Relaxed structures: amorphous SiO2/HfO2 with an oxide layer of 75% Sc and 25% Ce

Each slab has the added oxide between SiO2 below and HfO2 above. Learned potentials melted, quenched and relaxed it. DFT then relaxed only its middle, for up to 12 steps.

A slab (Ce2Hf24O109Sc6Si24), relaxed in r2SCAN:
165
Lattice="10.5 0 0 0 10.5 0 0 0 29" pbc="T T F"
O 9.397 2.346 5.256
O 0.727 4.237 5.29
O 8.346 4.826 5.263
O 1.41 1.772 5.726
Si 9.644 3.925 5.658
O 10.32 10.194 5.747
O 3.377 3.662 5.934
O 6.551 6.678 5.87
Si 10.37 1.303 6.042
Si 1.814 3.294 6.136
O 2.364 9.515 6.251
Si 7.235 5.285 6.38
O 6.019 4.172 6.525
O 4.699 8.564 6.475
Si 0.819 9.331 6.702
O 4.219 6.012 6.795
Si 4.443 4.417 6.917
Si 5.361 7.169 6.862
O 0.429 7.787 7.03
O 9.6 4.135 7.245
Si 3.451 9.07 7.379
O 9.992 1.498 7.624
O 1.483 3.366 7.734
O 7.773 5.666 7.889
O 2.749 7.837 8.217
O 0.869 9.965 8.202
O 4.112 3.984 8.442
Si 0.24 4.218 8.363
Si 1.226 7.245 8.379
O 5.928 7.349 8.39
O 4.053 10.207 8.382
O 0.948 5.666 8.475
Si 10.428 0.563 8.877
Si 7.381 6.811 9.05
O 8.07 8.235 9.4
O 9.205 10.313 9.581
O 9.977 3.88 9.732
Si 4.765 0.112 9.77
O 5.422 1.606 9.758
O 0.946 1.152 10.033
Si 3.546 4.15 9.972
O 1.039 7.576 10.002
O 7.375 3.267 10.136
O 6.038 9.637 10.056
O 8.069 5.81 10.212
Si 7.735 9.734 10.262
O 2.293 5.151 10.429
O 3.004 2.74 10.468
Si 8.567 4.294 10.46
O 3.465 0.188 10.784
Si 6.602 2.014 10.806
O 4.752 4.831 10.845
Si 2.311 1.362 10.943
O 7.59 0.782 11.008
Si 2.076 6.659 10.987
O 3.573 7.257 11.027
O 6.161 7.071 11.218
Si 4.788 6.301 11.531
O 8.178 9.052 11.765
O 8.939 4.126 12.032
Ce 10.266 8.427 11.986
O 5.951 2.373 12.269
O 1.322 6.96 12.37
O 1.925 1.416 12.504
O 9.149 6.686 12.675
Ce 6.981 7.614 13.117
Si 9.124 5.162 13.242
O 4.778 6.275 13.165
O 10.483 9.985 13.392
Si 6.039 1.855 13.804
O 6.704 0.397 13.966
O 7.595 5.318 13.971
Sc 1.183 0.89 14.191
O 10.29 4.702 14.219
Sc 8.682 0.173 14.34
O 8.422 8.566 14.422
O 4.609 2.12 14.563
O 7.075 2.829 14.637
O 9.959 1.735 14.753
Sc 4.356 6.505 15.079
Si 7.116 4.328 15.214
O 6.185 7.503 15.217
O 3.301 8.14 15.361
O 2.825 5.065 15.617
Sc 10.299 3.474 15.729
O 5.611 4.755 15.777
O 1.847 2.342 15.92
Hf 3.654 3.257 15.873
O 1.666 10.124 15.938
O 8.456 4.398 16.142
Hf 7.756 8.272 16.294
O 8.637 10.194 16.334
Si 2.37 8.73 16.488
O 1.402 7.643 17.222
O 9.329 7.432 17.31
Hf 1.721 0.896 17.573
O 3.765 1.624 17.587
O 0.191 4.672 17.591
Sc 2.062 5.594 17.553
O 6.516 9.268 17.579
O 10.419 1.975 17.689
O 3.812 4.153 17.715
O 3.862 6.739 17.765
O 6.949 6.762 17.811
O 3.207 9.483 17.83
O 7.031 1.347 18.016
O 6.956 4.198 17.971
Sc 8.679 5.442 17.961
Hf 8.986 0.458 18.148
Hf 5.291 0.264 18.226
Hf 5.409 5.401 18.241
O 0.406 9.989 18.393
Hf 10.399 8.076 18.944
Hf 0.159 3.27 19.331
Hf 3.619 8.004 19.316
O 8.649 9.349 19.295
Hf 7.113 2.894 19.402
Hf 3.577 2.988 19.391
O 1.944 4.26 19.418
Hf 7.014 8.137 19.359
O 8.882 4.128 19.516
O 1.871 1.648 19.588
O 1.75 7.209 19.72
O 5.192 9.364 19.655
O 5.234 1.563 19.804
O 8.853 1.648 19.835
O 5.271 4.107 19.798
O 5.31 6.814 19.833
O 8.803 6.863 19.779
O 0.043 2.792 21.457
O 3.549 2.788 21.455
O 7.049 2.79 21.456
O 0.042 8.043 21.47
O 3.548 8.04 21.467
O 7.05 8.042 21.469
O 0.05 0.264 21.656
O 3.55 0.261 21.653
O 7.051 0.262 21.656
O 0.051 5.517 21.663
O 3.551 5.515 21.659
O 7.053 5.515 21.661
Hf 1.8 1.377 21.938
Hf 5.302 1.376 21.939
Hf 8.8 1.38 21.941
Hf 1.801 6.63 21.953
Hf 5.303 6.628 21.952
Hf 8.8 6.633 21.956
Hf 0.051 4.041 23.044
Hf 3.551 4.039 23.041
Hf 7.052 4.039 23.044
Hf 3.551 9.295 23.048
Hf 0.05 9.296 23.051
Hf 7.051 9.294 23.05
O 1.8 2.747 23.409
O 5.301 2.746 23.41
O 8.799 2.747 23.416
O 1.798 8 23.423
O 5.3 7.999 23.424
O 8.798 8.001 23.431
O 1.804 5.187 23.475
O 5.301 5.186 23.474
O 8.802 5.188 23.476
O 1.802 10.442 23.469
O 5.299 10.442 23.47
O 8.801 10.444 23.472

A slab (Ce2Hf24O109Sc6Si24), relaxed in r2SCAN:
165
Lattice="10.5 0 0 0 10.5 0 0 0 29" pbc="T T F"
O 6.332 1.3 5.232
O 9.19 0.723 5.253
O 3.861 0.31 5.395
O 1.359 10.039 5.479
O 3.289 8.157 5.659
O 3.444 5.372 5.812
Si 7.74 1.018 6.006
Si 2.856 9.693 6.041
Si 10.483 0.13 6.124
Si 4.929 1.329 6.086
O 4.402 2.863 6.166
Si 3.821 6.833 6.438
O 5.456 6.79 6.455
O 7.414 4.981 6.725
O 1.947 3.514 6.811
Si 3.469 4.04 6.761
O 8.003 7.577 6.821
O 7.447 10.14 6.788
O 0.426 1.409 6.994
O 7.867 2.301 6.993
O 9.841 3.925 6.959
O 9.927 9.384 6.997
Si 6.879 6.454 7.15
Si 0.567 2.962 7.385
Si 8.284 3.799 7.421
Si 8.409 9.022 7.426
O 5.157 0.792 7.619
O 3.045 9.826 7.672
O 3.082 6.84 7.916
O 3.98 4.497 8.266
O 5.314 8.679 8.44
Si 4.472 10.071 8.445
O 6.716 6.516 8.769
O 0.556 2.949 9.003
O 8.104 3.951 9.013
O 8.279 9.181 9.018
Si 3.381 5.778 9.132
Si 5.693 7.506 9.521
O 4.493 6.584 10.036
O 4.344 10.43 9.998
O 2.194 5.425 10.149
O 2.478 1.745 10.19
Si 0.96 2.273 10.4
Si 7.767 3.546 10.517
O 10.39 1.08 10.64
Si 7.991 8.868 10.553
O 6.525 8.152 10.789
O 8.05 2.027 10.898
Si 3.419 0.767 11.031
O 6.201 3.887 10.964
O 9.211 7.992 11.139
O 7.952 10.265 11.347
Si 9.196 0.811 11.71
O 0.915 3.157 11.769
O 8.314 4.557 11.755
O 2.449 10.233 11.816
O 4.426 1.49 12.046
O 1.151 7.925 12.112
Si 6.762 4.649 12.328
Ce 1.764 5.282 12.308
O 3.806 8.011 12.437
Si 10.125 8.499 12.389
Si 2.447 8.827 12.598
O 10.133 10.087 12.572
Ce 6.347 1.275 12.826
O 3.647 4.914 12.834
O 6.211 6.055 12.845
O 8.911 1.625 13.147
Sc 5.624 7.957 13.203
O 6.206 9.84 13.185
O 6.297 3.695 13.597
O 9.579 7.703 13.672
Sc 0.226 2.345 13.863
O 0.668 4.277 14.022
O 2.097 9.182 14.179
Hf 4.847 5.001 14.415
O 1.906 6.427 14.565
O 4.209 0.1 14.718
O 4.688 7.079 14.929
O 7.26 7.795 14.959
O 1.902 1.289 15.112
Si 8.9 7.719 15.142
Si 2.652 10.345 15.181
O 6.421 1.229 15.298
O 3.638 3.781 15.339
O 9.9 2.563 15.563
Hf 0.591 5.447 15.671
O 9.285 6.246 15.731
Sc 2.799 7.607 15.918
Si 5.225 0.358 15.981
Sc 8.261 1.764 16.051
O 9.429 8.941 16.053
O 6.05 5.278 16.247
Hf 2.637 2.624 16.573
Hf 6.137 7.331 16.56
O 2.761 9.544 16.586
O 5.581 9.438 16.735
O 4.285 1.242 17.022
O 1.369 4.168 17.045
O 1.333 6.864 17.079
O 8.138 0.425 17.508
O 7.66 2.928 17.559
O 4.254 7.301 17.57
Hf 6.042 4.036 17.845
O 7.732 7.62 17.818
O 1.239 1.911 18.035
O 4.152 3.497 17.981
Hf 9.15 9.236 18.035
O 0.638 9.173 18.382
Hf 4.452 9.357 18.647
O 10.08 5.518 18.945
Hf 0.879 3.813 19.019
O 6.132 5.586 19.044
Hf 0.952 7.164 19.043
O 5.731 0.345 19.154
Hf 7.976 1.599 19.223
O 3.066 0.177 19.332
Hf 4.279 1.811 19.288
O 2.296 5.51 19.329
Sc 0.986 0.441 19.391
Hf 4.148 6.368 19.407
Sc 8.226 6.372 19.358
O 9.407 0.185 19.575
O 6.125 2.847 19.702
O 9.566 2.903 19.71
O 9.486 7.899 19.724
O 2.806 8.014 19.692
O 5.565 8.098 19.713
O 2.545 2.905 19.878
O 0.812 1.594 21.38
O 4.308 1.595 21.382
O 7.811 1.594 21.381
O 0.812 6.845 21.385
O 4.309 6.844 21.386
O 7.808 6.846 21.385
O 0.809 4.116 21.573
O 4.31 4.117 21.578
O 7.81 4.117 21.576
O 0.809 9.366 21.576
O 4.313 9.369 21.575
O 7.809 9.366 21.579
Hf 2.559 2.998 21.866
Hf 6.059 2.999 21.866
Hf 9.56 2.998 21.866
Hf 2.561 8.249 21.869
Hf 6.058 8.247 21.871
Hf 9.56 8.248 21.87
Hf 0.81 0.333 22.962
Hf 4.311 0.333 22.963
Hf 7.811 0.332 22.964
Hf 0.81 5.582 22.964
Hf 4.309 5.582 22.967
Hf 7.81 5.582 22.965
O 2.558 1.622 23.338
O 6.061 1.617 23.333
O 9.56 1.618 23.334
O 2.56 6.873 23.341
O 6.057 6.868 23.341
O 9.56 6.869 23.339
O 2.557 4.431 23.392
O 6.061 4.427 23.395
O 9.56 4.429 23.393
O 2.561 9.683 23.391
O 6.059 9.676 23.4
O 9.561 9.679 23.396

A slab (Ce2Hf24O109Sc6Si24), relaxed in r2SCAN:
165
Lattice="10.5 0 0 0 10.5 0 0 0 29" pbc="T T F"
O 3.067 4.83 5.297
O 5.625 4.54 5.417
O 4.667 7.1 5.365
O 2.52 8.545 5.492
O 5.421 1.825 5.677
O 1.335 2.779 5.706
O 0.708 10.421 5.749
Si 4.436 5.567 5.811
O 0.04 7.7 5.827
O 4.965 9.688 5.809
O 9.241 5.176 5.937
Si 4.02 8.399 6.101
O 3.071 0.876 6.198
O 7.597 3.036 6.176
Si 1.106 8.886 6.209
Si 1.522 1.25 6.312
Si 5.995 3.208 6.282
Si 2.011 4.146 6.339
Si 4.64 0.647 6.443
Si 10.241 6.297 6.604
O 1.077 5.396 6.793
Si 8.636 4.002 6.907
O 4.352 5.691 7.431
O 9.753 3.099 7.647
O 2.792 3.655 7.692
O 3.855 8.33 7.731
O 5.402 3.393 7.806
O 1.316 8.785 7.836
O 1.115 1.322 7.857
O 5.012 0.699 8.027
O 9.558 6.74 8.024
O 7.817 4.798 8.063
Si 4.153 4.334 8.29
Si 10.461 2.067 8.665
Si 2.661 8.774 8.753
Si 8.626 5.834 8.992
O 9.302 1.072 9.187
Si 4.24 0.781 9.445
O 3.135 10.099 9.52
O 3.399 2.098 9.874
O 4.182 4.71 9.864
O 7.877 6.966 9.878
O 2.322 7.672 9.906
O 0.757 2.584 9.982
O 9.465 4.882 9.988
O 5.496 0.641 10.482
Sc 8.247 1.094 10.802
Si 2.105 2.376 10.852
O 7.849 3.009 11
O 5.698 6.446 11.009
Si 8.846 4.192 11.309
Si 4.532 5.374 11.316
Si 7.207 6.791 11.333
Si 2.034 7.157 11.396
O 2.192 3.817 11.59
O 0.836 6.075 11.618
O 3.321 6.311 11.934
O 8.02 5.476 12.039
Si 5.51 0.424 12.1
O 2.14 1.286 12.052
O 9.554 1.087 12.221
O 7.052 0.048 12.351
O 10.055 3.974 12.36
Si 1.046 4.634 12.403
O 1.681 8.374 12.398
O 7.546 7.836 12.487
O 4.91 4.481 12.58
O 4.409 9.841 12.579
O 5.048 1.737 12.941
Si 9.12 1.512 13.687
Ce 3.151 0.598 13.777
O 7.927 2.607 13.841
O 1.532 4.761 13.916
Hf 8.588 6.461 13.897
Si 1.107 8.229 13.929
Sc 5.934 3.329 13.972
O 10.032 7.823 13.989
Sc 7.266 9.524 14.133
Sc 3.415 5.495 14.261
O 4.795 6.878 14.351
O 1.332 9.737 14.515
O 8.924 0.13 14.647
O 10.285 2.173 14.642
O 6.918 5.204 14.56
O 1.969 7.168 14.792
O 4.201 3.643 14.983
O 7.335 7.619 15.051
O 5.833 10.456 15.09
O 9.529 5.351 15.204
Si 6.085 6.507 15.164
O 2.189 1.49 15.627
Hf 0.379 0.565 15.803
O 6.777 2.516 16.132
Ce 8.719 3.424 16.072
Sc 0.797 5.919 16.085
O 2.705 5.332 16.445
Sc 3.099 3.229 16.524
O 5.753 6.245 16.677
Hf 5.83 0.769 16.885
O 10.09 1.669 17.246
O 0.303 4.306 17.317
O 4.269 2.006 17.6
O 0.756 9.927 17.636
O 4.535 9.853 17.586
O 7.489 0.053 17.69
O 7.759 4.542 17.826
O 0.992 7.012 17.862
O 4.222 4.503 18.275
Hf 3.094 6.184 18.331
Hf 6.568 6.18 18.434
O 7.82 7.69 18.637
O 4.838 7.247 18.872
Hf 0.521 1.102 18.964
O 1.937 2.532 19.034
Hf 0.874 8.595 19.165
Hf 0.513 4.158 19.273
Hf 4.151 9.143 19.313
Hf 7.732 9.495 19.287
O 6.194 2.282 19.395
Hf 4.334 2.944 19.359
Hf 7.792 3.466 19.53
O 9.638 2.491 19.582
O 2.599 7.803 19.566
O 2.228 5.138 19.819
O 9.668 10.058 19.797
O 2.218 10.27 19.785
O 6.217 4.922 19.95
O 9.352 5.039 19.941
O 5.91 10 19.947
O 0.697 3.734 21.526
O 4.194 3.732 21.527
O 7.694 3.733 21.526
O 0.696 8.985 21.524
O 4.194 8.983 21.525
O 7.696 8.984 21.523
O 0.697 1.011 21.719
O 4.197 1.01 21.72
O 7.696 1.01 21.718
O 0.697 6.261 21.72
O 4.196 6.259 21.722
O 7.697 6.26 21.718
Hf 2.445 5.147 22.011
Hf 5.946 5.146 22.011
Hf 9.447 5.147 22.01
Hf 2.446 10.398 22.009
Hf 5.946 10.397 22.008
Hf 9.447 10.398 22.008
Hf 0.697 2.482 23.109
Hf 4.197 2.482 23.11
Hf 7.696 2.482 23.109
Hf 0.696 7.734 23.109
Hf 4.197 7.733 23.11
Hf 7.697 7.733 23.107
O 2.447 1.335 23.534
O 5.946 1.337 23.533
O 9.446 1.335 23.532
O 2.443 3.777 23.486
O 5.946 3.778 23.485
O 9.446 3.776 23.482
O 2.446 6.586 23.535
O 5.948 6.588 23.533
O 9.446 6.586 23.534
O 2.444 9.028 23.483
O 5.947 9.028 23.482
O 9.444 9.027 23.48

A slab (Ce2Hf24O109Sc6Si24), relaxed in r2SCAN:
165
Lattice="10.5 0 0 0 10.5 0 0 0 29" pbc="T T F"
O 4.816 9.271 5.436
O 5.303 1.534 5.562
O 7.318 10.379 5.647
O 2.946 6.941 5.659
O 1.127 8.597 5.75
O 5.71 4.229 5.863
Si 5.718 0.02 6.01
O 1.994 0.681 6.079
O 5.503 6.865 6.144
O 0.053 6.23 6.226
Si 4.252 7.87 6.152
Si 1.434 7.113 6.345
Si 5.011 2.874 6.444
O 3.381 3.003 6.41
O 7.854 5.862 6.362
O 9.991 10.393 6.353
O 0.699 2.908 6.519
O 8.59 2.023 6.637
Si 1.025 9.971 6.578
Si 8.499 0.38 6.659
Si 6.28 5.552 6.65
Si 2.096 2.129 6.835
Si 9.253 5.872 7.194
Si 9.8 2.844 7.367
O 5.594 0.103 7.633
O 3.852 8.416 7.619
O 9.397 4.352 7.733
O 5.571 2.79 7.989
O 1.685 7.072 7.964
O 1.512 9.627 8.108
O 8.112 10.235 8.102
O 6.005 5.307 8.251
O 2.183 1.842 8.44
O 9.069 6.907 8.457
Si 2.499 8.381 8.5
O 10.091 1.973 8.703
Si 6.66 10.375 8.815
Si 5.738 3.947 9.127
Si 0.965 1.577 9.54
O 4.308 4.019 9.82
O 5.767 9.223 9.838
O 6.967 0.866 10.028
Si 8.829 7.244 10.038
O 3.028 8.496 10.014
O 0.549 0.15 10.188
O 6.909 4.004 10.246
O 9.032 8.836 10.434
O 7.357 6.675 10.485
Si 4.341 9.303 10.703
O 1.502 2.382 10.835
O 9.927 6.417 10.911
O 3.964 0.379 10.982
Si 6.911 5.299 11.259
Si 10.18 9.813 11.261
Si 4.184 4.199 11.409
O 2.614 4.663 11.474
Sc 7.343 10.257 11.672
O 10.465 4.084 11.82
O 5.365 5.284 11.859
Si 1.473 3.53 11.959
O 4.317 8.523 12.121
O 0.665 8.846 12.088
O 9.257 0.288 12.185
O 4.444 2.791 12.155
Si 9.669 5.431 12.197
Si 4.396 1.179 12.382
O 8.078 5.07 12.358
Ce 2.055 7.293 12.5
O 5.83 0.482 12.79
O 7.537 8.74 12.961
O 1.875 3.167 13.46
O 10.306 6.08 13.501
O 2.664 5.838 13.631
O 3.517 0.729 13.657
Sc 4.55 9.441 13.978
O 2.843 8.236 14.316
Si 7.502 8.37 14.507
Ce 9.416 1.012 14.76
O 0.844 0.883 14.922
O 5.893 8.236 14.94
Hf 2.507 4.358 14.983
O 8.029 6.925 14.953
O 9.27 3.093 15.199
Sc 9.365 5.401 15.276
O 7.248 4.636 15.428
O 8.194 9.47 15.492
O 4.243 5.277 15.633
Sc 6.018 6.179 15.556
O 0.789 4.741 15.811
Sc 2.551 1.213 15.864
Si 2.497 8.58 15.863
O 3.663 9.822 15.898
O 7.467 1.297 16.021
O 3.575 2.938 16.031
O 0.951 8.847 16.075
Hf 7.691 3.145 16.584
O 3.086 7.773 17.162
O 1.42 2.417 17.314
O 9.489 0.544 17.425
O 9.578 5.782 17.35
Hf 7.581 10.064 17.394
O 5.778 5.869 17.494
O 5.619 0.466 17.584
Hf 4.341 4.361 17.565
O 2.371 0.098 17.763
O 2.431 5.121 17.808
O 6.138 3.236 17.92
Hf 0.522 4.237 17.874
Sc 0.366 9.553 17.858
O 9.072 3.269 18.044
O 6.173 8.586 18.017
Hf 4.218 9.51 18.018
O 8.899 8.655 18.244
O 3.873 2.812 18.925
Hf 2.446 6.781 19.05
Hf 9.459 6.889 19.017
O 0.834 7.974 18.971
Hf 2.199 1.674 19.083
Hf 5.615 1.712 19.125
Hf 9.541 1.669 19.157
Hf 5.826 6.927 19.156
O 7.592 0.776 19.368
O 4.033 8.092 19.445
O 4.254 5.545 19.545
O 0.546 0.319 19.601
O 4.101 0.348 19.637
O 0.63 2.926 19.571
O 0.581 5.568 19.565
O 7.642 6.081 19.603
O 2.365 1.568 21.241
O 5.861 1.564 21.242
O 9.366 1.563 21.247
O 2.367 6.818 21.249
O 5.863 6.814 21.252
O 9.362 6.814 21.251
O 2.36 4.291 21.443
O 5.861 4.29 21.443
O 9.366 4.287 21.442
O 2.361 9.542 21.446
O 5.864 9.537 21.441
O 9.363 9.538 21.438
Hf 0.612 0.154 21.728
Hf 4.114 0.152 21.729
Hf 7.612 0.153 21.728
Hf 0.613 5.402 21.736
Hf 4.112 5.404 21.736
Hf 7.615 5.404 21.734
Hf 2.362 2.815 22.828
Hf 5.861 2.817 22.826
Hf 9.363 2.817 22.829
Hf 2.362 8.068 22.833
Hf 5.864 8.066 22.833
Hf 9.363 8.07 22.83
O 0.62 1.522 23.201
O 4.114 1.522 23.201
O 7.606 1.525 23.198
O 0.619 6.774 23.205
O 4.113 6.771 23.211
O 7.615 6.774 23.207
O 0.611 3.962 23.261
O 4.109 3.962 23.257
O 7.614 3.964 23.254
O 0.608 9.215 23.255
O 4.114 9.211 23.254
O 7.614 9.215 23.254

A slab (Ce2Hf24O109Sc6Si24), relaxed in r2SCAN:
165
Lattice="10.5 0 0 0 10.5 0 0 0 29" pbc="T T F"
O 3.835 1.949 5.31
O 5.42 7.312 5.309
O 4.566 9.791 5.392
O 7.179 9.641 5.47
O 4.214 4.76 5.557
O 2.009 0.063 5.743
O 2.869 7.014 5.848
O 0.617 8.298 5.8
O 9.753 10.49 5.802
O 0.619 5.64 5.936
Si 5.799 8.831 5.875
Si 3.579 0.453 5.953
Si 4.319 6.324 6.052
O 7.817 1.751 6.159
Si 3.627 3.347 6.156
Si 8.202 0.136 6.282
O 2.006 3.444 6.333
Si 0.658 9.84 6.298
O 9.778 3.491 6.444
Si 1.352 7.005 6.396
Si 0.667 4.243 6.766
Si 8.435 2.931 7.144
O 3.978 0.544 7.531
O 5.976 8.555 7.468
O 4.425 3.103 7.552
O 7.401 4.099 7.667
O 4.625 6.351 7.655
O 0.725 9.852 7.907
O 8.092 10.269 7.877
O 1.272 7.04 8.03
Si 4.677 1.736 8.39
O 0.771 4.534 8.365
O 8.822 2.155 8.511
Si 5.634 7.336 8.481
O 6.238 1.427 8.714
Si 7.788 0.97 8.925
O 6.863 6.361 8.931
Si 1.222 5.88 9.149
Si 7.219 4.792 9.178
Si 1.17 9.733 9.42
O 1.729 0.7 9.745
O 4.942 8.101 9.734
O 3.97 1.975 9.834
O 2.307 8.638 9.793
O 2.628 5.734 9.92
O 8.588 4.622 10.025
O 6.054 4.178 10.121
O 0.103 6.179 10.276
O 8.081 0.392 10.396
O 10.392 9.409 10.372
Si 3.724 8.66 10.631
Si 2.972 1.077 10.701
Si 9.731 5.03 11.096
O 3.774 10.214 11.115
Si 9.342 10.332 11.242
O 0.134 3.685 11.435
Si 2.986 5.903 11.5
Si 5.692 4.348 11.729
O 10.143 1.122 11.777
O 4.144 4.87 11.829
O 3.52 7.489 11.771
O 2.202 1.846 11.929
Si 0.612 2.345 12.192
O 9.298 5.816 12.412
O 8.924 9.307 12.402
O 5.793 2.911 12.457
O 6.606 5.443 12.479
O 1.716 5.907 12.461
Ce 0.438 7.72 12.787
O 5.225 9.084 13.083
O 1.863 9.227 13.463
O 0.677 2.315 13.806
O 4.104 0.974 14.01
Sc 3.722 7.861 14.058
Sc 2.106 0.671 14.188
Sc 7.983 9.484 14.193
Si 5.08 10.184 14.227
Ce 7.796 5.72 14.283
Hf 5.662 2.576 14.391
O 9.94 7.197 14.465
O 6.502 0.456 14.594
O 4.167 3.638 14.813
O 7.1 3.882 14.809
O 2.273 6.743 15.02
O 7.268 7.908 15.018
O 4.923 6.648 15.133
O 9.672 9.92 15.062
O 9.818 4.537 15.215
O 4.38 9.274 15.405
Hf 0.272 2.824 15.834
Sc 3.657 5.205 15.789
Hf 0.529 6.054 15.776
O 1.669 1.275 15.965
O 1.717 4.405 16.328
O 9.284 1.575 16.401
Hf 5.744 7.934 16.572
Si 9.603 10.462 16.566
O 6.867 6.503 17.407
O 10.215 6.569 17.415
O 8.44 9.836 17.509
O 6.106 2.525 17.595
O 5.897 9.756 17.596
O 0.329 10.048 17.579
O 4.164 4.815 17.691
O 0.51 2.814 17.909
Sc 7.047 0.885 18.031
O 4.32 7.691 17.981
Sc 1.861 0.826 18.144
O 3.215 2.332 18.366
Hf 2.169 4.092 18.428
O 2.129 6.177 18.733
O 3.054 10.02 18.85
Hf 4.945 2.953 19.159
O 8.794 4.714 19.217
Hf 7.459 6.243 19.216
Hf 4.808 9.504 19.249
Hf 4.17 6.124 19.329
Hf 0.126 6.414 19.315
Hf 9.738 9.662 19.345
O 8.59 1.158 19.363
O 8.794 7.753 19.443
Hf 9.689 2.826 19.45
O 5.728 0.962 19.721
O 0.617 0.979 19.833
O 5.989 4.774 19.768
O 0.7 4.396 19.877
O 5.896 7.725 19.887
O 0.722 8.245 19.861
O 3.447 4.325 19.976
O 9.97 2.743 21.479
O 4.715 2.759 21.478
O 4.718 6.249 21.478
O 9.973 6.246 21.48
O 4.717 9.746 21.471
O 9.967 9.752 21.474
O 1.994 2.753 21.677
O 7.244 2.752 21.673
O 1.997 6.25 21.674
O 7.249 6.247 21.667
O 7.241 9.748 21.677
O 1.994 9.751 21.666
Hf 0.879 1 21.96
Hf 6.131 1.001 21.959
Hf 0.881 4.501 21.965
Hf 6.128 4.501 21.963
Hf 0.881 8.001 21.957
Hf 6.13 7.996 21.959
Hf 8.715 2.748 23.061
Hf 3.465 2.752 23.064
Hf 8.714 6.247 23.061
Hf 3.466 6.251 23.063
Hf 8.717 9.748 23.059
Hf 3.465 9.75 23.054
O 4.757 1.002 23.426
O 10.008 0.996 23.433
O 4.759 4.504 23.438
O 10.008 4.496 23.435
O 4.758 8.001 23.43
O 10.008 8.003 23.427
O 2.318 0.999 23.485
O 7.568 1.001 23.487
O 2.317 4.504 23.494
O 7.567 4.501 23.489
O 2.318 8.004 23.484
O 7.568 7.994 23.487
